Relaxed structures: bilayer CrPS3

The layers stand free in vacuum.

One layer alone (2 Cr, 2 P and 6 S atoms), relaxed in r2SCAN+rVV10:
10
Lattice="5.9685 -0.0002 0 -2.9844 5.1715 0 0 0 25.92" pbc="T T F"
S 5.96 0 14.593
S 2.962 1.715 14.594
S -0.023 3.456 14.594
P 1.972 0 15.063
Cr 4.955 1.724 16.16
Cr 1.971 3.448 16.16
P 1.971 0 17.258
S 3.953 0 17.726
S 0.981 1.716 17.726
S 3.965 3.456 17.726
